Relaxed surfaces of Ti2GeSi3 (C2221)

Miller indices refer to the conventional cell with roughly a = 4.9 Å, b = 8.4 Å, c = 8.6 Å. A slab's termination, or an adsorbate's site, needn't be the most stable one. Unless it was free, the lattice is the bulk crystal's, which may come from another functional.

A (131) slab (8 Ge, 24 Si and 16 Ti atoms), relaxed in RPBE with the first 24 atoms held:
48
Lattice="8.479 0 0 4.2235 9.0157 0 0 0 22.3957" pbc="T T F"
Ge 2.484 1.928 9.711
Ti 5.297 1.921 9.734
Si 8.114 1.917 9.749
Ti 3.182 6.435 9.713
Ge 5.995 6.429 9.736
Si 8.844 6.439 9.697
Si 6.754 3.984 10.3
Ti 9.528 4.016 10.302
Ti 7.43 8.519 10.318
Si 10.204 8.49 10.304
Si 4.572 8.56 10.287
Si 3.907 4.035 10.351
Si 4.62 5.78 12.045
Ti 1.074 1.262 12.081
Si 3.891 1.257 12.097
Ge 6.74 1.268 12.058
Ti 7.437 5.775 12.061
Ge 10.25 5.769 12.083
Si 2.53 3.324 12.647
Ti 5.305 3.356 12.65
Si 8.827 7.901 12.634
Si 8.163 3.375 12.698
Si 5.981 7.831 12.651
Ti 11.685 7.859 12.666
Ge 10.231 7.016 7.23
Ge 6.641 2.492 7.253
Si 4.596 7.042 7.409
Si 3.825 2.51 7.455
Ti 9.501 2.583 7.481
Ti 7.381 7.097 7.459
Si 1.646 0.094 7.938
Si 4.645 0.132 8.014
Si 2.532 4.611 8.036
Ti 5.281 4.633 8.023
Ti 7.434 0.142 8.054
Si 8.009 4.626 8.059
Ti 5.325 0.599 14.364
Si 8.096 0.599 14.439
Ti 3.202 5.115 14.355
Si 8.989 5.165 14.396
Ge 6.005 5.093 14.495
Ge 2.566 0.613 14.605
Si 3.955 2.748 14.949
Si 6.807 2.651 14.926
Ti 9.581 2.707 14.887
Ti 7.507 7.176 14.886
Si 4.58 7.277 14.916
Si 10.304 7.244 14.963

A (131) slab (8 Ge, 24 Si and 16 Ti atoms), relaxed in RPBE with the first 24 atoms held:
48
Lattice="8.479 0 0 4.2235 9.0157 0 0 0 22.3957" pbc="T T F"
Ge 6.641 2.492 6.003
Ge 10.231 7.016 5.98
Si 3.825 2.51 6.205
Ti 9.501 2.583 6.231
Si 4.596 7.042 6.159
Ti 7.381 7.097 6.209
Si 1.646 0.094 6.688
Si 4.645 0.132 6.764
Ti 7.434 0.142 6.804
Si 2.532 4.611 6.786
Ti 5.281 4.633 6.773
Si 8.009 4.626 6.809
Si 8.844 6.439 8.447
Ge 2.484 1.928 8.461
Ti 5.297 1.921 8.484
Si 8.114 1.917 8.499
Ti 3.182 6.435 8.463
Ge 5.995 6.429 8.486
Si 6.754 3.984 9.05
Si 4.572 8.56 9.037
Si 3.907 4.035 9.101
Ti 9.528 4.016 9.052
Ti 7.43 8.519 9.068
Si 10.204 8.49 9.054
Ge 6.72 1.265 10.83
Ti 1.035 1.23 10.925
Si 3.867 1.207 10.915
Ge 10.244 5.73 10.865
Si 4.625 5.776 10.857
Ti 7.401 5.75 10.903
Si 2.55 3.259 11.413
Ti 5.297 3.357 11.424
Si 8.846 7.859 11.38
Ti 11.674 7.858 11.387
Si 8.1 3.346 11.532
Si 5.96 7.812 11.49
Ti 5.303 0.565 13.135
Ti 3.183 5.072 13.123
Si 8.053 0.559 13.241
Si 8.996 5.14 13.17
Ge 5.974 5.073 13.337
Ge 2.568 0.587 13.431
Si 6.772 2.622 13.725
Si 3.965 2.725 13.731
Ti 9.574 2.673 13.655
Ti 7.521 7.149 13.653
Si 10.323 7.228 13.714
Si 4.503 7.252 13.708

A (131) slab (8 Ge, 24 Si and 16 Ti atoms), relaxed in RPBE with the first 24 atoms held:
48
Lattice="8.479 0 0 4.2235 9.0157 0 0 0 22.3957" pbc="T T F"
Si 3.955 2.748 6.197
Si 6.807 2.651 6.219
Si 10.304 7.244 6.182
Si 4.58 7.277 6.229
Ti 9.581 2.707 6.259
Ti 7.507 7.176 6.26
Ge 2.566 0.613 6.54
Si 8.096 0.599 6.707
Ge 6.005 5.093 6.651
Si 8.989 5.165 6.749
Ti 5.325 0.599 6.781
Ti 3.202 5.115 6.79
Si 8.163 3.375 8.447
Si 2.53 3.324 8.499
Ti 5.305 3.356 8.496
Si 5.981 7.831 8.494
Si 8.827 7.901 8.511
Ti 11.685 7.859 8.48
Si 3.891 1.257 9.049
Ti 1.074 1.262 9.065
Ge 6.74 1.268 9.087
Si 4.62 5.78 9.101
Ti 7.437 5.775 9.085
Ge 10.25 5.769 9.062
Si 3.922 4.039 10.816
Si 6.761 4.016 10.898
Ti 9.544 4.03 10.9
Ti 7.458 8.529 10.874
Si 10.222 8.49 10.878
Si 4.575 8.605 10.901
Si 8.085 1.969 11.445
Ge 5.974 6.477 11.42
Ge 2.513 1.943 11.474
Ti 5.313 1.922 11.453
Ti 3.193 6.44 11.476
Si 8.919 6.474 11.584
Ti 7.445 0.166 13.128
Si 8 4.632 13.121
Ti 5.291 4.656 13.142
Si 1.656 0.113 13.231
Si 4.657 0.144 13.186
Si 2.549 4.621 13.161
Si 3.846 2.527 13.729
Ti 9.504 2.599 13.694
Ti 7.379 7.111 13.719
Si 4.61 7.061 13.762
Ge 6.637 2.507 13.946
Ge 10.246 7.033 13.986

A (131) slab with O added as an adsorbate (8 Ge, 1 O, 24 Si and 16 Ti atoms), relaxed in RPBE with the first 24 atoms held:
49
Lattice="8.479 0 0 4.2235 9.0157 0 0 0 22.3957" pbc="T T F"
Ge 6.641 2.492 6.003
Ge 10.231 7.016 5.98
Si 3.825 2.51 6.205
Ti 9.501 2.583 6.231
Si 4.596 7.042 6.159
Ti 7.381 7.097 6.209
Si 1.646 0.094 6.688
Si 4.645 0.132 6.764
Ti 7.434 0.142 6.804
Si 2.532 4.611 6.786
Ti 5.281 4.633 6.773
Si 8.009 4.626 6.809
Si 8.844 6.439 8.447
Ge 2.484 1.928 8.461
Ti 5.297 1.921 8.484
Si 8.114 1.917 8.499
Ti 3.182 6.435 8.463
Ge 5.995 6.429 8.486
Si 6.754 3.984 9.05
Si 4.572 8.56 9.037
Si 3.907 4.035 9.101
Ti 9.528 4.016 9.052
Ti 7.43 8.519 9.068
Si 10.204 8.49 9.054
Ge 6.714 1.276 10.826
Ti 1.027 1.226 10.917
Si 3.866 1.213 10.908
Ti 7.381 5.749 10.905
Ge 10.238 5.749 10.85
Si 4.601 5.779 10.866
Si 2.523 3.28 11.363
Si 8.826 7.86 11.386
Ti 11.661 7.88 11.401
Si 8.091 3.336 11.532
Ti 5.279 3.369 11.454
Si 5.946 7.819 11.487
Ti 5.34 0.545 13.127
Si 8.935 5.16 13.075
Ti 3.127 5.02 13.214
Si 8.084 0.567 13.27
Ge 2.541 0.555 13.378
Ge 6.021 5.054 13.356
Si 4.1 2.602 13.674
Ti 9.663 2.758 13.693
Ti 7.501 7.141 13.67
Si 4.494 7.227 13.691
Si 10.304 7.227 13.738
Si 6.82 2.597 13.823
O 2.971 3.501 14.596

A (131) slab with O added as an adsorbate (8 Ge, 1 O, 24 Si and 16 Ti atoms), relaxed in RPBE with the first 24 atoms held:
49
Lattice="8.479 0 0 4.2235 9.0157 0 0 0 22.3957" pbc="T T F"
Si 3.955 2.748 6.197
Si 6.807 2.651 6.219
Si 10.304 7.244 6.182
Si 4.58 7.277 6.229
Ti 9.581 2.707 6.259
Ti 7.507 7.176 6.26
Ge 2.566 0.613 6.54
Si 8.096 0.599 6.707
Ge 6.005 5.093 6.651
Si 8.989 5.165 6.749
Ti 5.325 0.599 6.781
Ti 3.202 5.115 6.79
Si 8.163 3.375 8.447
Si 2.53 3.324 8.499
Ti 5.305 3.356 8.496
Si 5.981 7.831 8.494
Si 8.827 7.901 8.511
Ti 11.685 7.859 8.48
Si 3.891 1.257 9.049
Ti 1.074 1.262 9.065
Ge 6.74 1.268 9.087
Si 4.62 5.78 9.101
Ti 7.437 5.775 9.085
Ge 10.25 5.769 9.062
Si 3.944 4.041 10.835
Si 6.764 4 10.877
Ti 9.558 4.027 10.889
Ti 7.465 8.535 10.866
Si 10.224 8.479 10.874
Si 4.577 8.602 10.903
Si 8.102 1.97 11.449
Ge 5.997 6.457 11.384
Ge 2.528 1.947 11.456
Ti 5.327 1.899 11.461
Ti 3.201 6.427 11.494
Si 8.938 6.479 11.607
Ti 7.403 0.201 13.119
Si 8.055 4.604 13.055
Si 4.632 0.134 13.22
Si 1.701 0.156 13.224
Si 2.474 4.659 13.191
Ti 5.332 4.714 13.24
Si 4.501 7.205 13.644
Si 3.866 2.543 13.698
Ti 9.529 2.61 13.703
Ti 7.287 7.022 13.743
Ge 6.645 2.509 13.969
Ge 10.146 7.115 14.13
O 5.53 6.246 14.624

A (131) slab with CO added as an adsorbate (1 C, 8 Ge, 1 O, 24 Si and 16 Ti atoms), relaxed in RPBE with the first 24 atoms held:
50
Lattice="8.479 0 0 4.2235 9.0157 0 0 0 22.3957" pbc="T T F"
Ge 6.641 2.492 6.003
Ge 10.231 7.016 5.98
Si 3.825 2.51 6.205
Ti 9.501 2.583 6.231
Si 4.596 7.042 6.159
Ti 7.381 7.097 6.209
Si 1.646 0.094 6.688
Si 4.645 0.132 6.764
Ti 7.434 0.142 6.804
Si 2.532 4.611 6.786
Ti 5.281 4.633 6.773
Si 8.009 4.626 6.809
Si 8.844 6.439 8.447
Ge 2.484 1.928 8.461
Ti 5.297 1.921 8.484
Si 8.114 1.917 8.499
Ti 3.182 6.435 8.463
Ge 5.995 6.429 8.486
Si 6.754 3.984 9.05
Si 4.572 8.56 9.037
Si 3.907 4.035 9.101
Ti 9.528 4.016 9.052
Ti 7.43 8.519 9.068
Si 10.204 8.49 9.054
Ge 6.724 1.258 10.833
Ti 1.043 1.236 10.907
Si 3.856 1.222 10.935
Ge 10.252 5.735 10.86
Si 4.63 5.786 10.857
Ti 7.391 5.761 10.865
Si 2.515 3.285 11.419
Ti 5.315 3.364 11.386
Si 8.844 7.865 11.397
Ti 11.672 7.861 11.415
Si 8.108 3.352 11.487
Si 5.953 7.833 11.507
Si 8.899 5.17 13.065
Ti 5.327 0.571 13.152
Si 8.061 0.559 13.236
Ti 3.158 5.012 13.238
Ge 5.996 5.069 13.317
Ge 2.578 0.654 13.385
Si 6.8 2.654 13.675
Si 4.185 2.763 13.746
Ti 7.477 7.183 13.666
Si 10.254 7.212 13.727
Si 4.597 7.268 13.687
Ti 9.533 2.746 13.814
C 2.559 4.035 14.866
O 1.847 3.339 15.634

A (131) slab with CO added as an adsorbate (1 C, 8 Ge, 1 O, 24 Si and 16 Ti atoms), relaxed in RPBE with the first 24 atoms held:
50
Lattice="8.479 0 0 4.2235 9.0157 0 0 0 22.3957" pbc="T T F"
Ge 6.641 2.492 6.003
Ge 10.231 7.016 5.98
Si 3.825 2.51 6.205
Ti 9.501 2.583 6.231
Si 4.596 7.042 6.159
Ti 7.381 7.097 6.209
Si 1.646 0.094 6.688
Si 4.645 0.132 6.764
Ti 7.434 0.142 6.804
Si 2.532 4.611 6.786
Ti 5.281 4.633 6.773
Si 8.009 4.626 6.809
Si 8.844 6.439 8.447
Ge 2.484 1.928 8.461
Ti 5.297 1.921 8.484
Si 8.114 1.917 8.499
Ti 3.182 6.435 8.463
Ge 5.995 6.429 8.486
Si 6.754 3.984 9.05
Si 4.572 8.56 9.037
Si 3.907 4.035 9.101
Ti 9.528 4.016 9.052
Ti 7.43 8.519 9.068
Si 10.204 8.49 9.054
Ge 6.721 1.268 10.844
Ti 1.027 1.244 10.884
Si 3.865 1.219 10.902
Ge 10.233 5.741 10.885
Si 4.623 5.763 10.855
Ti 7.406 5.752 10.89
Si 2.542 3.274 11.427
Ti 5.296 3.358 11.442
Si 5.95 7.816 11.422
Si 8.812 7.875 11.39
Ti 11.693 7.862 11.367
Si 8.096 3.364 11.561
Ti 3.201 5.088 13.144
Ti 5.295 0.5 13.244
Ge 2.471 0.611 13.218
Si 8.077 0.561 13.23
Si 8.986 5.178 13.193
Ge 5.975 5.058 13.324
Si 6.824 2.633 13.733
Si 3.901 2.715 13.743
Ti 9.557 2.701 13.684
Si 4.615 7.265 13.653
Si 10.517 7.259 13.709
Ti 7.464 7.206 13.811
C 8.986 8.465 14.853
O 8.276 7.745 15.618

A (131) slab with CO added as an adsorbate (1 C, 8 Ge, 1 O, 24 Si and 16 Ti atoms), relaxed in RPBE with the first 24 atoms held:
50
Lattice="8.479 0 0 4.2235 9.0157 0 0 0 22.3957" pbc="T T F"
Si 3.955 2.748 6.197
Si 6.807 2.651 6.219
Si 10.304 7.244 6.182
Si 4.58 7.277 6.229
Ti 9.581 2.707 6.259
Ti 7.507 7.176 6.26
Ge 2.566 0.613 6.54
Si 8.096 0.599 6.707
Ge 6.005 5.093 6.651
Si 8.989 5.165 6.749
Ti 5.325 0.599 6.781
Ti 3.202 5.115 6.79
Si 8.163 3.375 8.447
Si 2.53 3.324 8.499
Ti 5.305 3.356 8.496
Si 5.981 7.831 8.494
Si 8.827 7.901 8.511
Ti 11.685 7.859 8.48
Si 3.891 1.257 9.049
Ti 1.074 1.262 9.065
Ge 6.74 1.268 9.087
Si 4.62 5.78 9.101
Ti 7.437 5.775 9.085
Ge 10.25 5.769 9.062
Si 3.926 4.035 10.816
Si 6.764 4.012 10.897
Ti 9.55 4.03 10.897
Ti 7.47 8.533 10.885
Si 10.231 8.488 10.881
Si 4.574 8.606 10.895
Ti 5.317 1.918 11.448
Si 8.093 1.964 11.448
Ge 5.977 6.48 11.42
Ge 2.513 1.939 11.478
Ti 3.199 6.436 11.461
Si 8.938 6.473 11.595
Ti 7.449 0.161 13.121
Si 8.003 4.62 13.104
Ti 5.297 4.651 13.142
Si 4.682 0.141 13.21
Si 2.559 4.621 13.158
Si 1.651 0.117 13.279
Si 3.852 2.526 13.74
Ti 9.497 2.6 13.708
Si 4.596 7.062 13.755
Ti 7.378 7.123 13.762
Ge 6.619 2.49 13.952
Ge 10.279 7.043 14.021
C 7.332 8.201 15.563
O 7.298 8.763 16.58

A (130) slab with O added as an adsorbate (6 Ge, 1 O, 18 Si and 12 Ti atoms), relaxed in RPBE with the first 18 atoms held:
37
Lattice="8.479 0 0 0 8.6798 0 0 0 20.8216" pbc="T T F"
Ge 2.304 2.06 6.038
Ti 5.189 2.21 6.243
Ti 0.949 4.258 6.231
Si 6.584 4.345 6.203
Si 7.978 2.147 6.253
Si 3.799 4.354 6.305
Ge 1.723 6.636 6.9
Si 5.907 8.602 7.232
Si 0.358 0.062 7.294
Si 4.649 6.463 7.25
Ti 7.428 6.482 7.347
Ti 3.196 0.05 7.411
Si 2.464 4.321 8.542
Ti 1.035 2.184 8.604
Si 3.773 2.203 8.642
Ge 6.705 2.181 8.563
Ti 5.264 4.325 8.614
Si 8.083 4.383 8.626
Si 4.64 0.049 9.621
Si 0.456 6.519 9.666
Ti 3.199 6.525 9.726
Si 1.764 8.635 9.697
Ti 7.458 8.654 9.721
Ge 6.008 6.525 9.763
Ti 1.005 4.393 10.934
Si 3.818 4.374 11.043
Ti 5.235 2.1 11.072
Si 6.789 4.254 11.077
Si 8.022 2.091 11.185
Ge 2.417 2.213 11.176
Si 0.6 8.656 12.013
Si 4.755 6.379 12.054
Ti 7.544 6.551 12.066
Ti 3.381 8.641 12.062
Si 6.551 0.106 12.267
Ge 1.992 6.387 12.347
O 5.083 0.896 12.732

A (130) slab with O added as an adsorbate (6 Ge, 1 O, 18 Si and 12 Ti atoms), relaxed in RPBE with the first 18 atoms held:
37
Lattice="8.479 0 0 0 8.6798 0 0 0 20.8216" pbc="T T F"
Ge 2.304 2.06 6.038
Ti 5.189 2.21 6.243
Ti 0.949 4.258 6.231
Si 6.584 4.345 6.203
Si 7.978 2.147 6.253
Si 3.799 4.354 6.305
Ge 1.723 6.636 6.9
Si 5.907 8.602 7.232
Si 0.358 0.062 7.294
Si 4.649 6.463 7.25
Ti 7.428 6.482 7.347
Ti 3.196 0.05 7.411
Si 2.464 4.321 8.542
Ti 1.035 2.184 8.604
Si 3.773 2.203 8.642
Ge 6.705 2.181 8.563
Ti 5.264 4.325 8.614
Si 8.083 4.383 8.626
Si 0.443 6.534 9.631
Si 1.801 8.621 9.639
Si 4.625 0.042 9.682
Ti 3.191 6.498 9.71
Ge 6.004 6.518 9.782
Ti 7.417 0.016 9.872
Ti 1.046 4.38 10.899
Ti 5.316 2.136 10.988
Si 8.058 2.227 11.024
Si 3.909 4.373 11.019
Si 6.806 4.302 11.239
Ge 2.533 2.338 11.496
Si 0.726 0.091 11.773
Ti 3.278 8.61 12.044
Si 4.569 6.446 12.067
Ti 7.57 6.665 12.159
Ge 1.912 6.379 12.313
Si 5.905 8.643 12.269
O 6.909 7.871 13.433

A (130) slab (6 Ge, 18 Si and 12 Ti atoms), relaxed in RPBE with the first 18 atoms held:
36
Lattice="8.479 0 0 0 8.6798 0 0 0 20.8216" pbc="T T F"
Ge 2.304 2.06 6.038
Ti 5.189 2.21 6.243
Ti 0.949 4.258 6.231
Si 6.584 4.345 6.203
Si 7.978 2.147 6.253
Si 3.799 4.354 6.305
Ge 1.723 6.636 6.9
Si 5.907 8.602 7.232
Si 0.358 0.062 7.294
Si 4.649 6.463 7.25
Ti 7.428 6.482 7.347
Ti 3.196 0.05 7.411
Si 2.464 4.321 8.542
Ti 1.035 2.184 8.604
Si 3.773 2.203 8.642
Ge 6.705 2.181 8.563
Ti 5.264 4.325 8.614
Si 8.083 4.383 8.626
Si 4.618 0.043 9.694
Si 0.45 6.54 9.675
Ti 3.186 6.525 9.723
Ti 7.436 8.662 9.708
Ge 5.99 6.522 9.761
Si 1.756 8.659 9.776
Ti 1.026 4.389 10.909
Ti 5.273 2.139 10.976
Si 3.866 4.403 11.034
Si 8.051 2.122 11.072
Si 6.796 4.263 11.083
Ge 2.5 2.299 11.425
Si 0.423 0.02 12.017
Si 6.121 0.002 12.119
Si 4.723 6.487 12.073
Ti 7.518 6.55 12.076
Ti 3.273 8.598 12.09
Ge 1.925 6.397 12.288

A (130) slab with CO added as an adsorbate (1 C, 6 Ge, 1 O, 18 Si and 12 Ti atoms), relaxed in RPBE with the first 18 atoms held:
38
Lattice="8.479 0 0 0 8.6798 0 0 0 20.8216" pbc="T T F"
Ge 2.304 2.06 6.038
Ti 5.189 2.21 6.243
Ti 0.949 4.258 6.231
Si 6.584 4.345 6.203
Si 7.978 2.147 6.253
Si 3.799 4.354 6.305
Ge 1.723 6.636 6.9
Si 5.907 8.602 7.232
Si 0.358 0.062 7.294
Si 4.649 6.463 7.25
Ti 7.428 6.482 7.347
Ti 3.196 0.05 7.411
Si 2.464 4.321 8.542
Ti 1.035 2.184 8.604
Si 3.773 2.203 8.642
Ge 6.705 2.181 8.563
Ti 5.264 4.325 8.614
Si 8.083 4.383 8.626
Si 4.603 0.045 9.709
Si 0.44 6.528 9.679
Ti 3.188 6.523 9.689
Si 1.742 8.638 9.723
Ti 7.459 8.658 9.67
Ge 6.006 6.518 9.767
Ti 1.014 4.402 10.91
Ti 5.251 2.103 11.097
Si 8.056 2.133 11.081
Ge 2.417 2.228 11.104
Si 6.803 4.279 11.115
Si 3.852 4.43 11.095
Si 0.491 0.03 12.001
Si 4.717 6.544 12.042
Si 6.428 0.134 12.127
Ti 7.526 6.576 12.081
Ti 3.251 0.007 12.211
Ge 1.948 6.393 12.269
C 4.738 1.512 12.926
O 4.095 0.961 13.858

A (130) slab with CO added as an adsorbate (1 C, 6 Ge, 1 O, 18 Si and 12 Ti atoms), relaxed in RPBE with the first 18 atoms held:
38
Lattice="8.479 0 0 0 8.6798 0 0 0 20.8216" pbc="T T F"
Ge 2.304 2.06 6.038
Ti 5.189 2.21 6.243
Ti 0.949 4.258 6.231
Si 6.584 4.345 6.203
Si 7.978 2.147 6.253
Si 3.799 4.354 6.305
Ge 1.723 6.636 6.9
Si 5.907 8.602 7.232
Si 0.358 0.062 7.294
Si 4.649 6.463 7.25
Ti 7.428 6.482 7.347
Ti 3.196 0.05 7.411
Si 2.464 4.321 8.542
Ti 1.035 2.184 8.604
Si 3.773 2.203 8.642
Ge 6.705 2.181 8.563
Ti 5.264 4.325 8.614
Si 8.083 4.383 8.626
Si 4.598 0.049 9.665
Ti 3.199 6.519 9.722
Si 0.451 6.561 9.711
Ti 7.433 0.019 9.812
Ge 5.986 6.544 9.774
Si 1.767 8.649 9.754
Ti 1.051 4.366 10.882
Ti 5.285 2.139 10.951
Si 8.103 2.149 11.023
Si 6.81 4.235 11.027
Si 3.859 4.38 11.039
Ge 2.507 2.266 11.392
Si 0.552 0.135 12.148
Si 4.697 6.458 12.082
Ti 3.237 8.58 12.068
Si 5.952 0.032 12.209
Ti 7.467 6.44 12.209
Ge 1.951 6.337 12.272
C 7.538 8.315 13.248
O 7.584 7.212 14.005

A (130) slab with CO added as an adsorbate (1 C, 6 Ge, 1 O, 18 Si and 12 Ti atoms), relaxed in RPBE with the first 18 atoms held:
38
Lattice="8.479 0 0 0 8.6798 0 0 0 20.8216" pbc="T T F"
Ge 2.304 2.06 6.038
Ti 5.189 2.21 6.243
Ti 0.949 4.258 6.231
Si 6.584 4.345 6.203
Si 7.978 2.147 6.253
Si 3.799 4.354 6.305
Ge 1.723 6.636 6.9
Si 5.907 8.602 7.232
Si 0.358 0.062 7.294
Si 4.649 6.463 7.25
Ti 7.428 6.482 7.347
Ti 3.196 0.05 7.411
Si 2.464 4.321 8.542
Ti 1.035 2.184 8.604
Si 3.773 2.203 8.642
Ge 6.705 2.181 8.563
Ti 5.264 4.325 8.614
Si 8.083 4.383 8.626
Si 4.612 0.052 9.695
Si 0.455 6.538 9.671
Ti 3.204 6.535 9.659
Ge 5.988 6.537 9.739
Ti 7.439 8.658 9.7
Si 1.766 8.662 9.788
Ti 5.264 2.145 10.961
Si 6.712 4.289 10.986
Ti 0.966 4.391 11.041
Si 3.874 4.422 11.016
Si 8.008 2.122 11.106
Ge 2.52 2.318 11.4
Si 0.409 0.03 12.035
Si 6.149 0.022 12.109
Si 4.735 6.503 12.053
Ti 7.518 6.538 12.066
Ti 3.299 8.636 12.094
Ge 2.014 6.445 12.22
C 0.527 4.017 13.032
O 0.277 3.843 14.163

A (131) slab with H added as an adsorbate (8 Ge, 1 H, 24 Si and 16 Ti atoms), relaxed in RPBE with the first 24 atoms held:
49
Lattice="8.479 0 0 4.2235 9.0157 0 0 0 22.3957" pbc="T T F"
Ge 6.641 2.492 6.003
Ge 10.231 7.016 5.98
Si 3.825 2.51 6.205
Ti 9.501 2.583 6.231
Si 4.596 7.042 6.159
Ti 7.381 7.097 6.209
Si 1.646 0.094 6.688
Si 4.645 0.132 6.764
Ti 7.434 0.142 6.804
Si 2.532 4.611 6.786
Ti 5.281 4.633 6.773
Si 8.009 4.626 6.809
Si 8.844 6.439 8.447
Ge 2.484 1.928 8.461
Ti 5.297 1.921 8.484
Si 8.114 1.917 8.499
Ti 3.182 6.435 8.463
Ge 5.995 6.429 8.486
Si 6.754 3.984 9.05
Si 4.572 8.56 9.037
Si 3.907 4.035 9.101
Ti 9.528 4.016 9.052
Ti 7.43 8.519 9.068
Si 10.204 8.49 9.054
Ge 6.727 1.241 10.837
Si 3.872 1.226 10.898
Ti 1.043 1.252 10.932
Ti 7.394 5.742 10.883
Ge 10.236 5.726 10.864
Si 4.616 5.765 10.851
Si 2.556 3.284 11.446
Ti 5.302 3.345 11.412
Si 5.973 7.816 11.397
Si 8.825 7.879 11.353
Si 8.092 3.338 11.513
Ti 11.651 7.833 11.503
Ti 5.297 0.577 13.145
Ti 3.173 5.147 13.158
Si 8.905 5.111 13.162
Si 8.037 0.594 13.281
Ge 2.579 0.632 13.427
Ge 5.96 5.019 13.351
Si 4.797 7.304 13.536
Ti 7.471 7.167 13.597
Ti 9.553 2.681 13.668
Si 3.963 2.78 13.748
Si 10.145 7.178 13.701
Si 6.764 2.626 13.762
H 11.105 6.341 14.718

A (131) slab with H added as an adsorbate (8 Ge, 1 H, 24 Si and 16 Ti atoms), relaxed in RPBE with the first 24 atoms held:
49
Lattice="8.479 0 0 4.2235 9.0157 0 0 0 22.3957" pbc="T T F"
Si 3.955 2.748 6.197
Si 6.807 2.651 6.219
Si 10.304 7.244 6.182
Si 4.58 7.277 6.229
Ti 9.581 2.707 6.259
Ti 7.507 7.176 6.26
Ge 2.566 0.613 6.54
Si 8.096 0.599 6.707
Ge 6.005 5.093 6.651
Si 8.989 5.165 6.749
Ti 5.325 0.599 6.781
Ti 3.202 5.115 6.79
Si 8.163 3.375 8.447
Si 2.53 3.324 8.499
Ti 5.305 3.356 8.496
Si 5.981 7.831 8.494
Si 8.827 7.901 8.511
Ti 11.685 7.859 8.48
Si 3.891 1.257 9.049
Ti 1.074 1.262 9.065
Ge 6.74 1.268 9.087
Si 4.62 5.78 9.101
Ti 7.437 5.775 9.085
Ge 10.25 5.769 9.062
Si 3.928 4.036 10.819
Ti 7.449 8.518 10.843
Si 6.774 4.011 10.896
Ti 9.572 4.029 10.93
Si 10.22 8.503 10.878
Si 4.565 8.6 10.89
Ge 2.491 1.908 11.434
Si 8.08 1.963 11.443
Ge 5.988 6.48 11.414
Ti 3.201 6.443 11.487
Ti 5.316 1.933 11.565
Si 8.923 6.483 11.552
Si 4.603 0.09 13.14
Ti 7.434 0.153 13.141
Ti 5.321 4.69 13.119
Si 8.051 4.684 13.138
Si 2.586 4.629 13.227
Si 1.698 0.153 13.288
Ti 9.485 2.606 13.655
Ti 7.372 7.108 13.719
Si 3.782 2.538 13.8
Si 4.625 7.084 13.755
Ge 6.782 2.557 13.887
Ge 10.258 7.009 13.995
H 4.075 2.421 15.287

A (131) slab with H added as an adsorbate (8 Ge, 1 H, 24 Si and 16 Ti atoms), relaxed in RPBE with the first 24 atoms held:
49
Lattice="8.479 0 0 4.2235 9.0157 0 0 0 22.3957" pbc="T T F"
Ge 6.641 2.492 6.003
Ge 10.231 7.016 5.98
Si 3.825 2.51 6.205
Ti 9.501 2.583 6.231
Si 4.596 7.042 6.159
Ti 7.381 7.097 6.209
Si 1.646 0.094 6.688
Si 4.645 0.132 6.764
Ti 7.434 0.142 6.804
Si 2.532 4.611 6.786
Ti 5.281 4.633 6.773
Si 8.009 4.626 6.809
Si 8.844 6.439 8.447
Ge 2.484 1.928 8.461
Ti 5.297 1.921 8.484
Si 8.114 1.917 8.499
Ti 3.182 6.435 8.463
Ge 5.995 6.429 8.486
Si 6.754 3.984 9.05
Si 4.572 8.56 9.037
Si 3.907 4.035 9.101
Ti 9.528 4.016 9.052
Ti 7.43 8.519 9.068
Si 10.204 8.49 9.054
Ge 6.727 1.258 10.831
Ti 1.042 1.244 10.935
Si 3.871 1.213 10.918
Ge 10.252 5.732 10.861
Si 4.603 5.775 10.878
Ti 7.366 5.757 10.874
Si 2.568 3.282 11.409
Ti 5.322 3.357 11.374
Si 8.829 7.848 11.395
Ti 11.656 7.866 11.426
Si 8.112 3.355 11.49
Si 5.927 7.821 11.51
Ti 5.323 0.557 13.125
Si 8.875 5.173 13.068
Si 8.07 0.577 13.283
Ti 3.08 5.007 13.255
Ge 2.575 0.619 13.362
Ge 5.924 5.04 13.369
Si 6.779 2.638 13.708
Si 4.128 2.721 13.728
Ti 9.65 2.779 13.68
Si 4.51 7.23 13.706
Ti 7.458 7.157 13.659
Si 10.255 7.22 13.746
H 10.432 4.236 14.602

A (131) slab with OH added as an adsorbate (8 Ge, 1 H, 1 O, 24 Si and 16 Ti atoms), relaxed in RPBE with the first 24 atoms held:
50
Lattice="8.479 0 0 4.2235 9.0157 0 0 0 22.3957" pbc="T T F"
Si 3.955 2.748 6.197
Si 6.807 2.651 6.219
Si 10.304 7.244 6.182
Si 4.58 7.277 6.229
Ti 9.581 2.707 6.259
Ti 7.507 7.176 6.26
Ge 2.566 0.613 6.54
Si 8.096 0.599 6.707
Ge 6.005 5.093 6.651
Si 8.989 5.165 6.749
Ti 5.325 0.599 6.781
Ti 3.202 5.115 6.79
Si 8.163 3.375 8.447
Si 2.53 3.324 8.499
Ti 5.305 3.356 8.496
Si 5.981 7.831 8.494
Si 8.827 7.901 8.511
Ti 11.685 7.859 8.48
Si 3.891 1.257 9.049
Ti 1.074 1.262 9.065
Ge 6.74 1.268 9.087
Si 4.62 5.78 9.101
Ti 7.437 5.775 9.085
Ge 10.25 5.769 9.062
Si 3.92 4.044 10.824
Si 6.764 4.017 10.908
Ti 9.539 4.038 10.9
Ti 7.466 8.537 10.871
Si 10.226 8.486 10.88
Si 4.585 8.612 10.913
Ti 5.303 1.914 11.4
Ge 5.978 6.483 11.419
Ge 2.498 1.947 11.482
Si 8.073 1.967 11.478
Ti 3.197 6.447 11.473
Si 8.918 6.467 11.586
Ti 7.441 0.144 13.138
Si 7.987 4.625 13.103
Ti 5.31 4.658 13.144
Si 1.668 0.118 13.229
Si 4.685 0.15 13.204
Si 2.57 4.634 13.156
Si 3.899 2.499 13.68
Ti 7.386 7.11 13.716
Si 4.623 7.061 13.769
Ti 9.552 2.618 13.923
Ge 6.529 2.434 13.956
Ge 10.248 7.037 13.996
O 9.545 2.73 15.739
H 1.472 3.074 16.544
